Relaxed structures: Fm-3m Li2Se(110) on I4mm Pb2ZrTiO6(110) [perovskite (100)]

4 cells of Li2Se(110) on 3 of Pb2ZrTiO6(110), with [1-10] along [001]; the film is strained by +1.2% and −1.6% in the plane and +0.1% along its normal. The learned potential PET-MAD placed the film on the substrate, for up to three pairs of terminations. DFT then relaxed up to 6 Å on each side of the interface, with the rest of the substrate held and the rest of the film rigid, and the same atoms of each slab alone.

The strained slab of Fm-3m Li2Se(110) alone (72 Li and 36 Se atoms), relaxed in r2SCAN+rVV10:
108
Lattice="-5.9489 5.7694 0 -5.4184 -11.5387 0 0 0 30.24" pbc="T T F"
Se -3.47 -7.126 6.745
Se -6.445 -4.242 6.745
Se -2.248 0.086 6.744
Se -5.222 2.971 6.744
Li -5.897 -6.651 6.841
Li -4.025 -4.714 6.842
Li -8.873 -3.767 6.835
Li -1.702 -2.324 6.835
Li -6.999 -1.83 6.844
Li -4.677 0.56 6.834
Li -2.8 2.495 6.846
Li -5.775 5.379 6.847
Li -4.497 -8.186 8.823
Se -7.054 -7.845 8.778
Li -7.473 -5.3 8.822
Se -10.029 -4.96 8.777
Se -2.858 -3.518 8.775
Li -5.411 -3.177 8.821
Li -3.277 -0.973 8.822
Se -5.832 -0.633 8.775
Li -8.387 -0.291 8.821
Li -1.216 1.151 8.822
Li -6.251 1.911 8.821
Li -4.19 4.036 8.822
Li -8.101 -8.922 10.919
Se -3.469 -7.122 10.936
Li -6.009 -6.765 10.918
Li -11.075 -6.037 10.919
Li -3.904 -4.595 10.919
Se -6.444 -4.237 10.936
Li -8.983 -3.88 10.918
Li -1.812 -2.438 10.917
Li -6.879 -1.71 10.919
Se -2.248 0.089 10.936
Li -4.787 0.447 10.918
Se -5.222 2.974 10.936
Li -6.62 -10.368 13.01
Li -4.516 -8.2 13.01
Se -7.055 -7.842 13.01
Li -9.594 -7.484 13.01
Li -7.49 -5.315 13.01
Se -10.03 -4.957 13.01
Se -2.859 -3.515 13.01
Li -5.397 -3.157 13.01
Li -3.294 -0.988 13.01
Se -5.833 -0.63 13.01
Li -8.372 -0.272 13.01
Li -6.268 1.896 13.01
Li -8.101 -8.921 15.118
Se -3.47 -7.121 15.118
Li -6.008 -6.763 15.118
Li -11.076 -6.037 15.118
Li -3.905 -4.594 15.118
Se -6.444 -4.236 15.118
Li -8.983 -3.878 15.118
Li -1.812 -2.436 15.118
Li -6.879 -1.71 15.118
Se -2.248 0.091 15.118
Li -4.787 0.449 15.118
Se -5.222 2.976 15.118
Li -6.62 -10.368 17.226
Li -4.516 -8.2 17.226
Se -7.055 -7.842 17.226
Li -9.594 -7.484 17.226
Li -7.49 -5.315 17.226
Se -10.03 -4.957 17.226
Se -2.859 -3.515 17.226
Li -5.397 -3.157 17.226
Li -3.294 -0.988 17.226
Se -5.833 -0.63 17.226
Li -8.372 -0.272 17.226
Li -6.268 1.896 17.226
Li -8.101 -8.919 19.323
Se -3.47 -7.123 19.303
Li -6.005 -6.764 19.322
Li -11.075 -6.035 19.323
Li -3.904 -4.593 19.323
Se -6.444 -4.238 19.303
Li -8.979 -3.879 19.322
Li -1.808 -2.437 19.322
Li -6.879 -1.708 19.323
Se -2.248 0.089 19.303
Li -4.783 0.448 19.322
Se -5.222 2.974 19.303
Li -4.5 -8.187 21.412
Li -7.475 -5.302 21.412
Li -5.421 -3.18 21.417
Li -3.278 -0.975 21.412
Li -8.395 -0.296 21.417
Li -1.224 1.147 21.417
Li -6.253 1.91 21.412
Li -4.199 4.031 21.417
Se -7.054 -7.846 21.465
Se -10.029 -4.961 21.465
Se -2.858 -3.519 21.465
Se -5.832 -0.634 21.465
Li -5.896 -6.649 23.409
Li -4.024 -4.718 23.404
Li -8.87 -3.764 23.409
Li -1.699 -2.322 23.409
Li -6.999 -1.834 23.404
Li -4.674 0.563 23.409
Li -2.802 2.493 23.404
Li -5.777 5.378 23.404
Se -3.471 -7.127 23.496
Se -6.446 -4.242 23.496
Se -2.249 0.085 23.496
Se -5.224 2.97 23.496

The interface (72 Li, 90 O, 30 Pb, 36 Se, 15 Ti and 15 Zr atoms), relaxed in r2SCAN+rVV10:
258
Lattice="-5.9489 5.7694 0 -5.4184 -11.5387 0 0 0 50.4" pbc="T T F"
O -5.202 -9.055 6.56
O -8.013 -9.02 6.647
Zr -3.904 -7.408 6.643
O -8.077 -6.06 6.568
O -5.321 -6.048 6.624
O -8.19 -3.251 6.647
O -5.379 -3.286 6.56
O -2.417 -3.251 6.647
Zr -4.081 -1.638 6.643
O -8.254 -0.291 6.568
O -5.498 -0.279 6.624
O -2.482 -0.29 6.568
O -5.556 2.483 6.56
Zr -4.258 4.131 6.643
O -5.675 5.491 6.624
Ti -6.691 -10.298 6.743
Ti -6.867 -4.528 6.743
Ti -7.044 1.241 6.743
Pb -6.886 -7.31 8.411
Pb -9.849 -4.41 8.436
Pb -4.077 -4.41 8.436
Pb -7.062 -1.541 8.411
Pb -1.29 -1.541 8.411
Pb -4.253 1.359 8.436
O -6.707 -4.691 8.539
O -6.884 1.079 8.539
O -1.112 1.079 8.539
O -3.747 -7.574 8.591
O -3.924 -1.805 8.591
O -4.101 3.965 8.591
O -5.064 -8.998 10.609
Ti -3.903 -7.412 10.611
O -8.111 -6.219 10.605
O -10.97 -6.143 10.595
O -5.198 -6.143 10.595
Zr -6.884 -4.524 10.62
O -8.292 -3.179 10.571
O -5.241 -3.229 10.609
O -2.52 -3.179 10.571
Ti -4.08 -1.643 10.611
O -8.288 -0.45 10.605
O -5.375 -0.373 10.595
O -2.516 -0.45 10.605
Zr -7.061 1.246 10.62
Zr -1.289 1.246 10.62
O -5.418 2.541 10.609
O -2.696 2.59 10.571
Ti -4.257 4.126 10.611
O -3.702 -7.605 12.536
O -3.879 -1.836 12.536
O -4.056 3.934 12.536
Pb -6.945 -7.26 12.595
Pb -9.919 -4.375 12.595
Pb -4.147 -4.375 12.595
Pb -7.122 -1.49 12.595
Pb -1.349 -1.49 12.595
Pb -4.324 1.395 12.595
O -6.677 -4.721 12.654
O -6.854 1.049 12.654
O -1.081 1.049 12.654
O -5.142 -9.09 14.604
Zr -3.911 -7.403 14.604
O -8.035 -6.121 14.604
O -5.313 -6.043 14.604
Ti -6.873 -4.53 14.604
O -8.189 -3.254 14.604
O -5.319 -3.32 14.604
O -2.417 -3.254 14.604
Zr -4.088 -1.634 14.604
O -8.211 -0.351 14.604
O -2.439 -0.351 14.604
O -5.49 -0.274 14.604
Ti -7.05 1.239 14.604
Ti -1.278 1.239 14.604
O -5.496 2.449 14.604
O -2.594 2.515 14.604
Zr -4.264 4.136 14.604
O -5.667 5.496 14.604
Pb -6.945 -7.26 16.613
O -6.677 -4.721 16.555
Pb -9.919 -4.375 16.613
Pb -4.147 -4.375 16.613
Pb -7.122 -1.49 16.613
Pb -1.349 -1.49 16.613
O -6.854 1.049 16.555
O -1.081 1.049 16.555
Pb -4.324 1.395 16.613
O -3.702 -7.605 16.672
O -3.879 -1.836 16.672
O -4.056 3.934 16.672
O -5.06 -9.005 18.623
Ti -3.898 -7.415 18.623
O -8.117 -6.205 18.623
O -5.215 -6.139 18.623
Zr -6.885 -4.518 18.623
O -8.288 -3.158 18.623
O -5.237 -3.236 18.623
O -2.515 -3.158 18.623
Ti -4.075 -1.646 18.623
O -8.293 -0.436 18.623
O -5.391 -0.369 18.623
O -2.521 -0.436 18.623
Zr -7.062 1.251 18.623
Zr -1.29 1.251 18.623
O -5.414 2.534 18.623
O -2.692 2.611 18.623
Ti -4.252 4.124 18.623
O -5.568 5.4 18.623
Pb -4.27 1.425 20.532
O -3.717 -7.618 20.573
Pb -6.856 -7.156 20.622
Pb -4.165 -4.37 20.647
Pb -9.809 -4.272 20.595
O -3.893 -1.814 20.577
Pb -7.146 -1.5 20.631
Pb -1.365 -1.496 20.572
O -4.129 3.874 20.563
O -6.637 -4.721 20.668
O -6.789 1.029 20.693
O -1.123 0.994 20.688
O -5.237 -9.035 22.549
O -8.065 -6.122 22.451
O -8.212 -3.285 22.532
O -8.19 -0.389 22.543
Ti -6.632 -10.283 22.607
Zr -9.662 -7.383 22.619
O -5.293 -5.997 22.629
O -2.468 -3.313 22.56
O -2.375 -0.437 22.602
Ti -6.999 1.282 22.642
O -2.738 2.369 22.6
Zr -3.88 -7.375 22.732
Ti -6.814 -4.51 22.742
O -5.39 -3.251 22.677
Zr -4.059 -1.643 22.671
O -5.549 2.494 22.726
O -5.709 5.493 22.758
O -5.447 -0.232 22.855
Pb -6.839 -7.288 24.437
Pb -9.553 -4.41 24.431
Pb -3.894 1.501 24.441
Pb -6.961 -1.331 24.523
Pb -1.2 -1.258 24.469
O -7.05 -4.842 24.613
O -7.21 1.036 24.578
O -1.406 1.048 24.612
O -9.3 -7.685 24.668
O -3.677 -7.732 24.749
Pb -3.615 -4.254 24.654
O -3.604 -1.862 24.68
Li -6.654 1.546 26.325
Li -3.585 -1.325 26.517
Li -6.465 -10.163 26.554
Li -4.269 -7.999 26.647
Li -9.393 -7.348 26.616
Li -7.339 -5.136 26.7
Se -6.864 -7.691 27.218
Se -9.918 -4.856 27.188
Se -5.902 -0.711 27.253
Se -2.931 -3.617 27.386
Li -5.267 -3.017 27.641
Li -8.172 -0.103 27.761
Se -2.224 0.112 28.914
Se -5.173 3.006 28.961
Li -8.075 -8.907 29.087
Li -11.069 -6.035 29.089
Li -1.713 -2.362 29.149
Li -4.726 0.522 29.099
Se -3.472 -7.158 29.289
Li -5.972 -6.751 29.282
Se -6.47 -4.262 29.262
Li -8.984 -3.881 29.253
Li -3.976 -4.67 29.439
Li -6.915 -1.78 29.407
Li -3.243 -0.94 31.202
Li -1.21 1.152 31.197
Li -6.203 1.943 31.211
Li -4.178 4.036 31.199
Li -4.531 -8.238 31.344
Se -7.058 -7.861 31.296
Li -7.517 -5.346 31.335
Se -10.042 -4.979 31.292
Se -2.809 -3.477 31.31
Se -5.782 -0.591 31.295
Li -5.351 -3.116 31.355
Li -8.318 -0.238 31.356
Li -8.082 -8.914 33.393
Se -3.45 -7.113 33.393
Li -5.989 -6.755 33.393
Li -11.056 -6.029 33.393
Li -3.885 -4.587 33.393
Se -6.424 -4.228 33.393
Li -8.963 -3.87 33.393
Li -1.792 -2.428 33.393
Li -6.86 -1.702 33.393
Se -2.228 0.099 33.393
Li -4.767 0.457 33.393
Se -5.202 2.983 33.393
Li -6.6 -10.361 35.501
Li -4.496 -8.193 35.501
Se -7.035 -7.834 35.501
Li -9.574 -7.476 35.501
Li -7.471 -5.308 35.501
Se -10.01 -4.95 35.501
Se -2.839 -3.507 35.501
Li -5.378 -3.149 35.501
Li -3.274 -0.981 35.501
Se -5.813 -0.623 35.501
Li -8.352 -0.264 35.501
Li -6.249 1.904 35.501
Li -8.082 -8.914 37.609
Se -3.45 -7.113 37.609
Li -5.989 -6.755 37.609
Li -11.056 -6.029 37.609
Li -3.885 -4.587 37.609
Se -6.424 -4.228 37.609
Li -8.963 -3.87 37.609
Li -1.792 -2.428 37.609
Li -6.86 -1.702 37.609
Se -2.228 0.099 37.609
Li -4.767 0.457 37.609
Se -5.202 2.983 37.609
Li -6.596 -10.362 39.705
Li -4.496 -8.191 39.706
Se -7.035 -7.836 39.686
Li -9.571 -7.478 39.705
Li -7.47 -5.306 39.706
Se -10.01 -4.951 39.686
Se -2.839 -3.509 39.686
Li -5.374 -3.151 39.705
Li -3.274 -0.979 39.706
Se -5.813 -0.624 39.686
Li -8.349 -0.266 39.705
Li -6.248 1.906 39.706
Li -8.066 -8.9 41.795
Se -3.449 -7.117 41.848
Li -6.012 -6.779 41.8
Li -11.04 -6.015 41.795
Li -3.87 -4.573 41.795
Se -6.424 -4.232 41.848
Li -8.986 -3.894 41.8
Li -1.816 -2.451 41.8
Li -6.844 -1.688 41.795
Se -2.227 0.095 41.848
Li -4.79 0.433 41.8
Se -5.202 2.98 41.848
Li -6.487 -10.247 43.792
Li -4.615 -8.317 43.786
Li -9.461 -7.363 43.792
Li -7.59 -5.432 43.786
Li -5.265 -3.036 43.792
Li -3.393 -1.105 43.786
Li -8.239 -0.151 43.792
Li -6.368 1.78 43.786
Se -7.037 -7.84 43.879
Se -10.011 -4.956 43.879
Se -2.84 -3.513 43.879
Se -5.815 -0.629 43.879
